Relaxed structures: P21/c SrNb2O6(011) on P4mm BaTiO3(100)

1 cell of SrNb2O6(011) on 6 of BaTiO3(100), with [100] along [010]; the film is strained by +3.5% and −1.8% in the plane and −0.4% along its normal. The learned potential PET-MAD placed the film on the substrate, for up to three pairs of terminations. DFT then relaxed up to 6 Å on each side of the interface, with the rest of the substrate held and the rest of the film rigid, and the same atoms of each slab alone.

The interface (30 Ba, 32 Nb, 186 O, 16 Sr and 30 Ti atoms), relaxed in r2SCAN+rVV10:
294
Lattice="7.9523 0 0 0 12.1137 0 0 0 51.84" pbc="T T F"
Ba 0.01 0.02 6.796
Ba 3.986 0.02 6.796
O 1.981 1.968 6.751
O 5.957 1.968 6.751
Ba 0.01 4.058 6.796
Ba 3.986 4.058 6.796
O 1.981 6.006 6.751
O 5.957 6.006 6.751
Ba 0.01 8.096 6.796
Ba 3.986 8.096 6.796
O 1.981 10.044 6.751
O 5.957 10.044 6.751
Ti 2.004 2.074 8.644
Ti 5.98 2.074 8.644
Ti 2.004 6.112 8.644
Ti 5.98 6.112 8.644
Ti 2.004 10.15 8.644
Ti 5.98 10.15 8.644
O 3.968 1.98 8.662
O 7.944 1.98 8.662
O 1.986 3.969 8.654
O 5.962 3.969 8.654
O 3.968 6.018 8.662
O 7.944 6.018 8.662
O 1.986 8.007 8.654
O 5.962 8.007 8.654
O 3.968 10.056 8.662
O 7.944 10.056 8.662
O 1.986 12.045 8.654
O 5.962 12.045 8.654
Ba 0.004 0.014 10.701
Ba 3.98 0.014 10.701
O 1.986 1.972 10.691
O 5.962 1.972 10.691
Ba 0.004 4.052 10.701
Ba 3.98 4.052 10.701
O 1.986 6.01 10.691
O 5.962 6.01 10.691
Ba 0.004 8.089 10.701
Ba 3.98 8.089 10.701
O 1.986 10.048 10.691
O 5.962 10.048 10.691
O 0 1.974 12.662
O 3.976 1.974 12.662
Ti 1.988 2.087 12.662
Ti 5.964 2.087 12.662
O 1.988 3.953 12.662
O 5.964 3.953 12.662
O 0 6.012 12.662
O 3.976 6.012 12.662
Ti 1.988 6.125 12.662
Ti 5.964 6.125 12.662
O 1.988 7.991 12.662
O 5.964 7.991 12.662
O 0 10.05 12.662
O 3.976 10.05 12.662
Ti 1.988 10.163 12.662
Ti 5.964 10.163 12.662
O 1.988 12.029 12.662
O 5.964 12.029 12.662
Ba 0 0.013 14.65
Ba 3.976 0.013 14.65
O 1.988 1.974 14.65
O 5.964 1.974 14.65
Ba 0 4.051 14.65
Ba 3.976 4.051 14.65
O 1.988 6.012 14.65
O 5.964 6.012 14.65
Ba 0 8.088 14.65
Ba 3.976 8.088 14.65
O 1.988 10.05 14.65
O 5.964 10.05 14.65
O 0 1.974 16.638
O 3.976 1.974 16.638
Ti 1.988 2.087 16.638
Ti 5.964 2.087 16.638
O 1.988 3.953 16.638
O 5.964 3.953 16.638
O 0 6.012 16.638
O 3.976 6.012 16.638
Ti 1.988 6.125 16.638
Ti 5.964 6.125 16.638
O 1.988 7.991 16.638
O 5.964 7.991 16.638
O 0 10.05 16.638
O 3.976 10.05 16.638
Ti 1.988 10.163 16.638
Ti 5.964 10.163 16.638
O 1.988 12.029 16.638
O 5.964 12.029 16.638
Ba 0 0.013 18.626
Ba 3.976 0.013 18.626
O 1.988 1.974 18.626
O 5.964 1.974 18.626
Ba 0 4.051 18.626
Ba 3.976 4.051 18.626
O 1.988 6.012 18.626
O 5.964 6.012 18.626
Ba 0 8.088 18.626
Ba 3.976 8.088 18.626
O 1.988 10.05 18.626
O 5.964 10.05 18.626
O 0.031 2.005 20.614
O 4.024 2.012 20.616
Ti 1.917 2.131 20.65
Ti 5.914 2.135 20.605
O 2.009 3.98 20.619
O 5.99 3.978 20.612
Ti 1.928 6.083 20.607
Ti 5.89 6.082 20.62
O 2.009 7.937 20.626
O 5.973 7.933 20.627
O 0.035 10.038 20.57
O 4.011 10.046 20.575
Ti 1.935 10.179 20.586
Ti 5.91 10.178 20.591
O 1.989 12.037 20.591
O 5.979 12.037 20.599
O 0.05 5.982 20.655
O 4.022 5.977 20.652
Ba 3.942 0.033 22.504
Ba 7.927 8.051 22.545
O 6.004 10.036 22.518
O 2.014 10.056 22.515
O 1.989 2.062 22.61
O 5.995 2.081 22.615
Ba 3.949 8.07 22.602
Ba 7.923 12.101 22.552
O 5.982 5.941 22.727
O 2.029 5.95 22.71
Ba 3.947 3.994 22.782
Ba 7.943 4.064 22.788
O 5.936 12.101 24.329
O 2.061 0.004 24.352
O 4.028 10.121 24.417
Ti 5.909 1.832 24.524
O 0.034 1.875 24.534
O 1.997 8.04 24.531
O 6.003 8.028 24.532
O 0.084 10.019 24.466
Ti 5.818 10.122 24.476
Ti 1.893 10.187 24.47
Ti 1.79 1.848 24.641
O 4.092 1.885 24.596
O 4.033 6.03 24.613
Ti 1.964 6.216 24.618
O 0.129 6.092 24.683
Ti 5.806 6.174 24.655
O 2.029 3.804 24.923
O 6.106 3.883 24.918
Sr 7.95 8.107 26.147
Sr 3.999 0.108 26.339
O 2.105 10.619 26.303
O 5.944 10.626 26.294
O 2.018 1.775 26.806
O 6.052 1.788 26.821
O 2.089 5.779 26.83
O 5.997 5.795 26.833
O 4.129 3.819 26.879
Nb 6.297 3.83 26.896
Nb 2.353 3.862 26.913
O 0.123 3.909 27.198
O 2.263 8.261 27.18
O 5.743 8.284 27.187
O 0.052 9.835 28.002
Nb 2.195 9.98 28.052
Nb 6.129 10.009 28.054
O 0.059 6.895 28.31
O 4.038 10.312 28.367
Nb 5.789 6.937 28.55
Nb 1.891 6.951 28.552
O 4.048 1.218 28.686
O 3.989 6.703 28.822
Nb 1.851 1.459 28.926
Nb 5.862 1.454 28.908
O 2.26 3.443 28.882
O 5.899 3.459 28.87
O 1.713 11.677 28.999
O 6.346 11.715 29.041
O 0.069 1.768 29.18
O 1.941 8.724 29.584
O 6.05 8.713 29.567
Sr 0.058 4.162 30.195
O 6.336 6.091 30.225
O 1.729 6.072 30.265
Sr 0.071 10.29 30.649
Sr 4.044 3.674 30.817
Sr 4.036 9.388 30.796
O 2.368 1.512 30.892
O 5.712 1.566 30.918
O 4.052 5.999 31.738
O 2.289 10.858 31.837
O 5.779 10.864 31.844
O 1.815 4.296 32.095
O 6.273 4.296 32.098
Nb 2.298 6.36 32.137
O 0.059 0.38 32.161
Nb 6.207 6.408 32.189
O 2.45 8.243 32.311
O 5.652 8.232 32.27
Nb 6.207 0.516 32.496
O 0.063 6.588 32.467
Nb 2.303 0.526 32.563
O 0.055 9.586 33.036
O 4.056 0.629 33.087
O 4.048 3.622 33.649
Nb 1.808 9.692 33.559
Nb 5.856 9.704 33.627
O 1.659 1.972 33.811
O 6.412 1.982 33.855
Nb 5.855 3.806 33.931
Nb 1.811 3.856 33.982
O 2.299 5.913 34.021
O 5.787 5.914 34.019
O 4.051 9.84 33.956
O 1.822 11.473 34.286
O 6.284 11.467 34.28
O 0.059 4.221 34.379
O 6.405 8.685 35.148
Sr 0.074 6.642 35.197
O 1.681 8.701 35.176
Sr 0.075 0.759 35.521
Sr 4.051 11.942 35.563
O 2.444 3.994 35.903
O 5.673 4.013 35.932
Sr 4.052 6.058 35.884
O 4.066 8.481 36.698
O 2.304 1.227 36.797
O 5.793 1.233 36.805
O 0.073 2.863 37.121
O 1.83 6.779 37.056
O 6.287 6.779 37.059
Nb 2.312 8.843 37.097
Nb 6.221 8.891 37.149
O 5.666 10.715 37.23
O 2.465 10.726 37.271
O 0.078 9.071 37.428
Nb 2.318 3.009 37.523
Nb 6.222 2.998 37.457
O 4.071 3.112 38.047
O 0.069 12.069 37.996
Nb 1.823 0.061 38.519
Nb 5.871 0.073 38.587
O 4.062 6.104 38.609
O 1.673 4.455 38.771
O 6.426 4.465 38.815
O 4.066 0.209 38.916
Nb 1.826 6.339 38.942
Nb 5.869 6.289 38.892
O 2.314 8.396 38.981
O 5.802 8.397 38.979
O 1.836 1.842 39.246
O 6.298 1.836 39.24
O 0.073 6.704 39.339
Sr 0.067 9.122 40.079
O 6.389 11.132 40.11
O 1.721 11.171 40.142
Sr 0.115 3.219 40.541
Sr 4.104 2.441 40.557
O 2.436 6.497 40.837
Sr 4.04 8.465 40.773
O 5.738 6.489 40.883
O 2.308 3.762 41.691
O 5.914 3.782 41.73
O 4.072 10.888 41.702
O 1.76 9.134 41.953
O 6.215 9.139 41.964
Nb 2.321 11.388 42.046
O 0.146 5.46 42.132
Nb 6.179 11.419 42.072
O 2.524 1.089 42.206
O 5.692 1.083 42.159
O 0.076 11.521 42.301
Nb 2.269 5.467 42.455
Nb 6.28 5.481 42.46
O 4.083 5.645 42.885
O 0.135 2.402 42.998
Nb 1.943 2.517 43.634
Nb 6.033 2.516 43.651
Nb 5.909 8.823 43.744
O 4.124 2.705 43.84
O 1.896 6.988 43.849
Nb 1.81 8.827 43.752
O 6.277 6.994 43.875
O 4.051 8.72 43.913
O 2.235 10.819 43.891
O 5.958 10.836 43.923
O 1.976 4.337 44.217
O 6.271 4.34 44.223
O 0.079 9.158 44.443
Sr 0.125 11.85 44.846
O 1.759 1.517 45.088
O 6.441 1.506 45.057
Sr 4.125 4.843 45.095

The strained slab of P21/c SrNb2O6(011) alone (32 Nb, 96 O and 16 Sr atoms), relaxed in r2SCAN+rVV10:
144
Lattice="7.9523 0 0 0 12.1137 0 0 0 33.6" pbc="T T F"
Sr 0.009 7.803 7.249
O 2.368 11.148 7.247
O 5.646 11.155 7.281
Sr 4.004 0.818 7.486
O 4.045 3.526 7.866
O 2.153 8.33 8.126
O 5.823 8.32 8.12
O 0.077 3.946 8.342
O 1.894 1.845 8.431
O 6.118 1.829 8.4
O 2.217 5.678 8.504
O 5.799 5.669 8.494
O 0.015 9.969 8.507
Nb 2.3 3.839 8.556
Nb 6.168 3.837 8.562
Nb 2.188 10.158 8.712
Nb 6.056 10.151 8.694
O 3.998 10.275 9.338
O 0.045 7.037 9.459
Nb 1.87 7.207 9.883
Nb 5.806 7.187 9.881
O 4.054 1.167 10.035
O 1.625 11.595 10.132
O 3.977 7.214 10.204
O 6.385 11.596 10.178
Nb 1.811 1.3 10.286
Nb 5.907 1.263 10.258
O 5.895 3.525 10.349
O 2.362 3.534 10.359
O 0.056 1.778 10.632
O 1.824 8.918 10.64
O 6.163 8.898 10.602
O 1.686 6.179 11.5
O 6.344 6.179 11.453
Sr 0.092 4.208 11.571
Sr 4.018 9.469 11.805
Sr 0.026 10.245 11.781
O 2.409 1.509 12.197
O 5.693 1.545 12.226
Sr 4.065 3.556 12.246
O 4.057 5.978 12.995
O 2.294 10.837 13.094
O 5.784 10.843 13.101
O 0.064 0.36 13.418
O 1.82 4.275 13.352
O 6.278 4.276 13.355
Nb 2.303 6.34 13.394
Nb 6.212 6.387 13.446
O 5.657 8.211 13.526
O 2.455 8.222 13.568
O 0.069 6.568 13.724
Nb 2.309 0.505 13.82
Nb 6.213 0.495 13.753
O 4.061 0.608 14.344
O 0.06 9.565 14.293
Nb 1.813 9.671 14.816
O 4.053 3.601 14.906
Nb 5.862 9.683 14.884
O 1.664 1.951 15.068
O 6.417 1.962 15.112
Nb 1.816 3.836 15.239
Nb 5.86 3.786 15.188
O 4.056 9.819 15.213
O 2.304 5.892 15.277
O 5.793 5.894 15.276
O 6.289 11.446 15.537
O 1.827 11.452 15.543
O 0.064 4.2 15.636
O 1.686 8.681 16.433
O 6.41 8.664 16.405
Sr 0.079 6.622 16.453
Sr 0.08 0.738 16.778
Sr 4.057 11.921 16.82
Sr 4.057 6.038 17.141
O 2.449 3.974 17.16
O 5.678 3.992 17.189
O 4.071 8.461 17.955
O 2.309 1.206 18.054
O 5.799 1.212 18.061
O 1.835 6.758 18.313
O 6.292 6.759 18.316
O 0.079 2.842 18.378
Nb 2.318 8.822 18.354
Nb 6.226 8.87 18.406
O 2.47 10.705 18.528
O 5.671 10.694 18.487
Nb 6.227 2.978 18.714
O 0.083 9.05 18.684
Nb 2.323 2.988 18.78
O 4.076 3.091 19.304
O 0.074 12.048 19.253
Nb 1.828 0.04 19.776
Nb 5.876 0.052 19.844
O 4.067 6.084 19.866
O 1.679 4.434 20.028
O 6.432 4.444 20.072
Nb 5.875 6.269 20.149
O 4.071 0.188 20.173
Nb 1.831 6.318 20.199
O 2.319 8.375 20.238
O 5.807 8.377 20.236
O 1.842 1.821 20.503
O 6.304 1.815 20.497
O 0.079 6.683 20.596
Sr 0.072 9.101 21.336
O 6.395 11.111 21.367
O 1.726 11.15 21.398
Sr 4.109 2.42 21.814
Sr 0.12 3.198 21.798
Sr 4.045 8.444 22.03
O 2.441 6.477 22.094
O 5.743 6.468 22.14
O 2.314 3.741 22.948
O 5.92 3.762 22.987
O 4.077 10.867 22.959
O 1.765 9.114 23.21
O 6.22 9.119 23.221
Nb 2.327 11.367 23.303
Nb 6.185 11.399 23.329
O 5.697 1.062 23.416
O 0.152 5.439 23.389
O 2.53 1.068 23.462
O 0.081 11.501 23.557
Nb 2.274 5.446 23.712
Nb 6.285 5.46 23.716
O 4.088 5.624 24.141
O 0.14 2.382 24.255
Nb 1.949 2.496 24.891
Nb 6.038 2.495 24.908
Nb 1.815 8.806 25.009
Nb 5.914 8.802 25.001
O 4.129 2.684 25.097
O 1.902 6.967 25.106
O 6.283 6.973 25.132
O 2.24 10.798 25.148
O 4.056 8.7 25.17
O 5.963 10.815 25.18
O 1.981 4.317 25.474
O 6.276 4.319 25.48
O 0.084 9.138 25.7
Sr 0.13 11.829 26.103
O 1.764 1.496 26.345
O 6.446 1.485 26.314
Sr 4.13 4.822 26.352

The interface (30 Ba, 32 Nb, 186 O, 16 Sr and 30 Ti atoms), relaxed in r2SCAN+rVV10:
294
Lattice="7.9523 0 0 0 12.1137 0 0 0 51.84" pbc="T T F"
O 1.981 1.968 6.722
O 5.957 1.968 6.722
O 1.981 6.006 6.722
O 5.957 6.006 6.722
O 1.981 10.044 6.722
O 5.957 10.044 6.722
Ba 0.01 0.02 6.768
Ba 3.986 0.02 6.768
Ba 0.01 4.058 6.768
Ba 3.986 4.058 6.768
Ba 0.01 8.096 6.768
Ba 3.986 8.096 6.768
O 3.968 1.98 8.633
O 7.944 1.98 8.633
Ti 2.004 2.074 8.615
Ti 5.98 2.074 8.615
O 1.986 3.969 8.625
O 5.962 3.969 8.625
O 3.968 6.018 8.633
O 7.944 6.018 8.633
Ti 2.004 6.112 8.615
Ti 5.98 6.112 8.615
O 1.986 8.007 8.625
O 5.962 8.007 8.625
O 3.968 10.056 8.633
O 7.944 10.056 8.633
Ti 2.004 10.15 8.615
Ti 5.98 10.15 8.615
O 1.986 12.045 8.625
O 5.962 12.045 8.625
Ba 0.004 0.014 10.673
Ba 3.98 0.014 10.673
O 1.986 1.972 10.662
O 5.962 1.972 10.662
Ba 0.004 4.052 10.673
Ba 3.98 4.052 10.673
O 1.986 6.01 10.662
O 5.962 6.01 10.662
Ba 0.004 8.089 10.673
Ba 3.98 8.089 10.673
O 1.986 10.048 10.662
O 5.962 10.048 10.662
O 0 1.974 12.633
O 3.976 1.974 12.633
Ti 1.988 2.087 12.633
Ti 5.964 2.087 12.633
O 1.988 3.953 12.633
O 5.964 3.953 12.633
O 0 6.012 12.633
O 3.976 6.012 12.633
Ti 1.988 6.125 12.633
Ti 5.964 6.125 12.633
O 1.988 7.991 12.633
O 5.964 7.991 12.633
O 0 10.05 12.633
O 3.976 10.05 12.633
Ti 1.988 10.163 12.633
Ti 5.964 10.163 12.633
O 1.988 12.029 12.633
O 5.964 12.029 12.633
Ba 0 0.013 14.621
Ba 3.976 0.013 14.621
O 1.988 1.974 14.621
O 5.964 1.974 14.621
Ba 0 4.051 14.621
Ba 3.976 4.051 14.621
O 1.988 6.012 14.621
O 5.964 6.012 14.621
Ba 0 8.088 14.621
Ba 3.976 8.088 14.621
O 1.988 10.05 14.621
O 5.964 10.05 14.621
O 0 1.974 16.609
O 3.976 1.974 16.609
Ti 1.988 2.087 16.609
Ti 5.964 2.087 16.609
O 1.988 3.953 16.609
O 5.964 3.953 16.609
O 0 6.012 16.609
O 3.976 6.012 16.609
Ti 1.988 6.125 16.609
Ti 5.964 6.125 16.609
O 1.988 7.991 16.609
O 5.964 7.991 16.609
O 0 10.05 16.609
O 3.976 10.05 16.609
Ti 1.988 10.163 16.609
Ti 5.964 10.163 16.609
O 1.988 12.029 16.609
O 5.964 12.029 16.609
Ba 0 0.013 18.597
Ba 3.976 0.013 18.597
O 1.988 1.974 18.597
O 5.964 1.974 18.597
Ba 0 4.051 18.597
Ba 3.976 4.051 18.597
O 1.988 6.012 18.597
O 5.964 6.012 18.597
Ba 0 8.088 18.597
Ba 3.976 8.088 18.597
O 1.988 10.05 18.597
O 5.964 10.05 18.597
O 0.032 10.045 20.525
O 0.025 2.005 20.59
O 4.01 2.005 20.587
Ti 1.923 2.129 20.62
Ti 5.896 2.129 20.564
O 1.982 3.975 20.598
O 5.959 3.968 20.584
O 3.94 5.975 20.622
O 7.92 5.979 20.618
Ti 2.046 6.086 20.588
Ti 6.025 6.088 20.587
O 1.98 7.938 20.599
O 5.962 7.933 20.593
O 4.005 10.047 20.553
Ti 1.927 10.177 20.561
Ti 5.914 10.185 20.561
O 1.987 12.035 20.565
O 5.968 12.047 20.57
Ba 3.923 0.008 22.505
Ba 7.932 0.005 22.502
Ba 3.963 8.062 22.515
O 6.042 10.044 22.463
O 1.979 10.058 22.502
O 1.995 2.046 22.589
O 5.976 2.072 22.595
Ba 7.937 8.065 22.569
Ba 7.951 4.042 22.721
O 5.985 5.944 22.673
O 1.992 5.955 22.692
Ba 3.941 4.04 22.793
O 4.083 10.034 24.303
O 5.956 12.091 24.325
O 0.035 10.086 24.442
Ti 5.906 10.193 24.426
O 2.042 12.104 24.392
O 0.03 1.869 24.499
Ti 5.902 1.868 24.472
O 2.034 8.047 24.5
O 5.963 8.033 24.5
Ti 1.812 10.145 24.461
Ti 1.783 1.825 24.613
O 4.087 1.869 24.579
O 0.057 6.064 24.606
O 4.082 6.112 24.631
Ti 1.837 6.217 24.623
Ti 5.919 6.221 24.595
O 2.02 3.847 24.866
O 6.102 3.826 24.884
Sr 3.972 8.195 26.138
O 2.356 10.451 26.246
O 5.718 10.535 26.289
Sr 3.975 0.184 26.41
O 2.172 5.829 26.748
O 2.012 1.825 26.755
O 4.12 3.773 26.838
Nb 2.351 3.862 26.832
O 5.91 5.767 26.805
O 6.06 1.785 26.868
Nb 6.301 3.851 26.87
O 0.138 3.92 27.084
O 6.204 8.237 27.155
O 1.746 8.275 27.162
Nb 6.202 9.998 28.016
Nb 2.076 9.992 28.065
O 0.082 10.21 28.084
O 4.008 9.982 28.279
O 0.013 6.467 28.425
Nb 1.774 6.918 28.475
Nb 5.91 6.938 28.52
O 4.031 6.966 28.539
O 4.03 1.421 28.72
O 2.213 3.527 28.841
Nb 5.866 1.508 28.901
O 5.946 3.531 28.85
O 1.955 11.777 28.892
Nb 1.879 1.564 28.966
O 6.113 11.727 29.01
O 0.065 1.74 29.198
O 6.15 8.736 29.547
O 1.856 8.728 29.557
Sr 0.058 4.272 30.172
O 1.844 6.119 30.249
O 6.212 6.119 30.254
Sr 4.037 9.373 30.734
Sr 0.038 10.376 30.69
Sr 4.062 3.742 30.811
O 2.35 1.593 30.905
O 5.722 1.619 30.936
O 4.046 6.052 31.746
O 2.283 10.911 31.845
O 5.773 10.917 31.852
O 1.809 4.349 32.103
O 6.267 4.35 32.106
Nb 2.292 6.413 32.145
O 0.053 0.434 32.169
Nb 6.201 6.461 32.197
O 2.444 8.296 32.319
O 5.646 8.285 32.277
Nb 6.201 0.569 32.504
O 0.057 6.642 32.475
Nb 2.297 0.579 32.571
O 0.049 9.639 33.044
O 4.05 0.682 33.095
Nb 1.802 9.745 33.567
Nb 5.85 9.757 33.635
O 4.042 3.675 33.657
O 1.653 2.025 33.818
O 6.406 2.035 33.863
Nb 5.849 3.86 33.939
Nb 1.805 3.909 33.99
O 2.293 5.966 34.028
O 5.781 5.968 34.027
O 4.045 9.893 33.964
O 1.816 11.526 34.294
O 6.278 11.52 34.287
O 0.053 4.274 34.387
Sr 0.068 6.696 35.205
O 6.399 8.738 35.156
O 1.675 8.755 35.184
Sr 0.069 0.812 35.529
Sr 4.045 11.995 35.571
O 2.438 4.048 35.911
O 5.667 4.066 35.94
Sr 4.046 6.112 35.892
O 4.06 8.535 36.706
O 2.298 1.28 36.805
O 5.787 1.286 36.812
O 0.068 2.916 37.129
O 1.824 6.832 37.063
O 6.281 6.833 37.066
Nb 2.306 8.896 37.105
Nb 6.215 8.944 37.157
O 5.66 10.768 37.238
O 2.459 10.779 37.279
O 0.072 9.124 37.435
Nb 2.312 3.062 37.531
Nb 6.216 3.052 37.465
O 0.063 0.008 38.004
O 4.064 3.165 38.055
Nb 1.817 0.114 38.527
Nb 5.865 0.126 38.595
O 4.056 6.158 38.617
O 1.667 4.508 38.779
O 6.421 4.518 38.823
O 4.06 0.262 38.924
Nb 5.863 6.343 38.9
Nb 1.82 6.392 38.95
O 2.308 8.449 38.989
O 5.796 8.451 38.987
O 6.292 1.889 39.248
O 1.83 1.895 39.254
O 0.067 6.757 39.347
Sr 0.061 9.154 40.098
O 1.722 11.195 40.13
O 6.386 11.173 40.112
Sr 4.091 2.463 40.591
Sr 0.128 3.248 40.598
Sr 4.025 8.537 40.768
O 2.392 6.569 40.873
O 5.734 6.576 40.873
O 2.335 3.876 41.703
O 5.897 3.855 41.71
O 4.081 10.977 41.713
O 1.755 9.198 41.977
O 6.205 9.171 41.981
Nb 2.302 11.456 42.024
O 5.792 1.141 42.147
O 2.419 1.152 42.137
Nb 6.185 11.476 42.056
O 0.084 11.527 42.29
Nb 6.159 5.535 42.45
O 0.081 5.576 42.365
Nb 2.376 5.545 42.515
O 4.142 5.798 42.876
O 0.154 2.459 43.051
O 4.076 2.628 43.61
Nb 1.987 2.59 43.667
Nb 5.954 2.606 43.693
Nb 1.851 8.943 43.778
Nb 5.872 8.913 43.757
O 1.849 7.067 43.925
O 4.019 8.788 43.882
O 2.242 10.919 43.889
O 5.984 10.876 43.949
O 6.38 7.123 44.003
O 1.908 4.417 44.23
O 6.289 4.414 44.236
O 0.156 9.226 44.548
Sr 0.122 11.994 44.824
Sr 0.137 5.753 45.038
O 1.777 1.607 45.127
O 6.371 1.587 45.088

The strained slab of P21/c SrNb2O6(011) alone (32 Nb, 96 O and 16 Sr atoms), relaxed in r2SCAN+rVV10:
144
Lattice="7.9523 0 0 0 12.1137 0 0 0 33.6" pbc="T T F"
O 2.326 11.152 7.225
Sr 3.978 7.009 7.314
O 5.706 11.173 7.27
Sr 3.991 0.767 7.513
O 3.957 3.544 7.78
O 2.208 8.338 8.121
O 5.781 8.339 8.12
O 1.873 1.836 8.446
O 6.078 1.878 8.388
O 0.096 3.968 8.403
O 5.674 5.635 8.382
O 2.279 5.69 8.463
Nb 2.252 3.809 8.551
Nb 6.191 3.841 8.567
Nb 2.129 10.17 8.692
Nb 6.113 10.154 8.669
O 0.041 10.124 8.752
O 3.967 10.303 9.295
O 7.921 6.955 9.462
Nb 1.736 7.214 9.828
Nb 5.906 7.226 9.897
O 4.028 7.193 9.991
O 4.032 1.248 10.053
O 1.714 11.618 10.209
O 6.277 11.625 10.204
Nb 1.811 1.317 10.319
Nb 5.885 1.292 10.281
O 5.891 3.577 10.348
O 2.348 3.557 10.355
O 0.033 1.779 10.634
O 1.79 8.892 10.636
O 6.165 8.911 10.634
O 1.714 6.202 11.477
O 6.328 6.183 11.471
Sr 0.092 4.226 11.585
Sr 3.989 9.518 11.758
Sr 0.026 10.298 11.755
O 2.395 1.568 12.218
O 5.68 1.588 12.233
Sr 4.056 3.608 12.24
O 4.048 6.011 12.997
O 2.285 10.87 13.096
O 5.775 10.876 13.104
O 0.055 0.392 13.42
O 1.811 4.308 13.355
O 6.269 4.309 13.358
Nb 2.294 6.372 13.396
Nb 6.203 6.42 13.448
O 5.648 8.244 13.529
O 2.446 8.255 13.57
O 0.06 6.601 13.727
Nb 2.3 0.538 13.822
Nb 6.204 0.528 13.756
O 4.052 0.641 14.346
O 0.051 9.598 14.295
Nb 1.804 9.704 14.818
O 4.044 3.634 14.908
Nb 5.853 9.716 14.886
O 1.655 1.984 15.07
O 6.408 1.994 15.114
Nb 5.851 3.819 15.191
Nb 1.807 3.868 15.241
O 4.047 9.852 15.215
O 2.295 5.925 15.28
O 5.784 5.927 15.278
O 1.818 11.485 15.545
O 6.28 11.479 15.539
O 0.055 4.233 15.638
O 1.677 8.714 16.435
O 6.401 8.697 16.408
Sr 0.07 6.655 16.456
Sr 0.071 0.771 16.78
Sr 4.048 11.954 16.823
Sr 4.048 6.071 17.143
O 2.44 4.006 17.162
O 5.669 4.025 17.191
O 4.062 8.494 17.958
O 2.3 1.239 18.057
O 5.79 1.245 18.064
O 1.826 6.791 18.315
O 6.283 6.792 18.318
O 0.07 2.875 18.381
Nb 2.309 8.855 18.357
Nb 6.217 8.903 18.408
O 2.461 10.738 18.531
O 5.662 10.727 18.489
Nb 6.218 3.011 18.716
O 0.074 9.083 18.687
Nb 2.314 3.021 18.782
O 4.067 3.124 19.307
O 0.065 12.081 19.255
Nb 1.819 0.073 19.779
Nb 5.867 0.085 19.846
O 4.058 6.117 19.869
O 1.67 4.467 20.03
O 6.423 4.477 20.075
O 4.062 0.221 20.175
Nb 5.865 6.301 20.151
Nb 1.822 6.351 20.201
O 2.31 8.408 20.24
O 5.798 8.409 20.239
O 6.295 1.848 20.499
O 1.833 1.854 20.505
O 0.07 6.716 20.599
Sr 0.063 9.113 21.349
O 6.389 11.132 21.364
O 1.724 11.154 21.381
Sr 4.093 2.422 21.842
Sr 0.13 3.207 21.85
Sr 4.027 8.495 22.019
O 2.394 6.528 22.124
O 5.736 6.535 22.125
O 2.337 3.835 22.954
O 5.9 3.814 22.961
O 4.084 10.935 22.965
O 6.207 9.13 23.232
O 1.758 9.157 23.228
Nb 2.304 11.415 23.275
Nb 6.187 11.434 23.307
O 2.421 1.111 23.389
O 5.794 1.1 23.398
O 0.086 11.486 23.542
O 0.083 5.535 23.616
Nb 6.161 5.493 23.701
Nb 2.378 5.504 23.766
O 4.145 5.757 24.127
O 0.156 2.418 24.303
Nb 1.989 2.549 24.919
O 4.078 2.587 24.861
Nb 5.956 2.564 24.944
Nb 1.853 8.902 25.029
Nb 5.875 8.872 25.008
O 4.021 8.747 25.134
O 2.245 10.878 25.141
O 1.851 7.025 25.177
O 5.986 10.834 25.201
O 6.382 7.082 25.255
O 1.911 4.376 25.482
O 6.291 4.373 25.487
O 0.158 9.184 25.8
Sr 0.124 11.953 26.075
O 6.373 1.545 26.339
Sr 0.139 5.712 26.29
O 1.779 1.566 26.379
